Computed properties of LuCu4Ga (Cmmm)

LuCu4Ga was derived from YCu4Ga (Cmmm; itself a constructed crystal) by replacing Y by Lu.

How was it computed?
Our DFT code relaxed the cell in r2SCAN, with our DFT code's soft PAW datasets, plane waves to 500 eV, Gaussian smearing of 0.1 eV. A copy was also relaxed with PBEsol (our DFT code).

Computing times, on virtual CPUs of a shared AMD EPYC server
Method | k-points | One run
r2SCAN (our DFT code) | 8×8×9 | 73 s on 1 CPU
PBEsol (our DFT code) | 8×8×9 | 38 s on 1 CPU
TM (VASP) | 8×8×9 | not given
r2SCAN+SOC (our DFT code) | 8×8×9 | 91 s on 2 CPUs
HSE06 (our DFT code) | 7×7×7 | 61 s on 4 CPUs
sX-LDA (VASP) | 6×6×8 | not given
One run is the wall time to compute the 6-atom cell from scratch, at fixed geometry with those k-points, plus any analysis of its bands, orbitals and charges, which differs between methods. sX-LDA (VASP) takes its exact exchange from every second k-point along each axis.

The plasma energy is the unscreened one, from the bands' slopes on the Fermi surface, which was sampled on a fine grid of its own, and not on the k-mesh. It is not the plasmon's energy, which is shifted by transitions between bands. Among metals that have been measured, Drude fits to optical data mostly come within 10% of such values for simple and noble metals. They are up to about 40% lower for transition metals and their compounds, and lower still for strongly correlated ones. The mean over directions is a root mean square. The resistivity is only the part that phonons cause in a perfect, ordered crystal, by the Boltzmann equation with harmonic phonons and no thermal expansion. In tests, half of 74 compounds measured 1.1 to 2 times r2SCAN's value, or 1.2 to 2.1 times PBEsol's, in part from their defects. A quarter measured more, carbides often several times as much, and a few about a third less than was computed. The mean over directions is the inverse of the mean conductivity, and is near a polycrystal's value.

Where are the atoms?
The crystal is orthorhombic (Cmmm). Its primitive cell in POSCAR format:
LuCu4Ga
1.0
2.4848 -4.2971 0
2.4848 4.2971 0
0 0 4.0918
Cu Ga Lu
4 1 1
Direct
0 0.5 0.5
0.5 0 0.5
0.6693 0.3307 0
0.3307 0.6693 0
0.5 0.5 0.5
0 0 0

What does the calculation predict?
Property | r2SCAN | PBEsol
Formation energy (eV/atom) | −0.304 | −0.292
Volume per atom (Å³) | 14.56 | 14.35
Resistivity from phonons at 300 K (mean over directions), in μΩ cm | 9.5 | 9.7
Drude plasma energy (mean over directions), in eV | 6.64 | 6.51

It has no band gap in r2SCAN. It has none in HSE06 or sX-LDA either.

What is known of its stability?
At 0 K, r2SCAN finds no imaginary vibration in a supercell of 72 atoms.